Relaxed crystal structures

PrZn2 (Imma), relaxed in r2SCAN:
{"group": "Imma", "cell": {"a": 4.616, "b": 7.548, "c": 7.36}, "sites": [["Pr", "4e", 0, 0.25, 0.546], ["Zn", "8h", 0, 0.063, 0.1636]]}

PrHg2 (P6/mmm), relaxed in r2SCAN:
{"group": "P6/mmm", "cell": {"a": 4.969, "c": 3.616}, "sites": [["Pr", "1a", 0, 0, 0], ["Hg", "2d", "1/3", "2/3", 0.5]]}
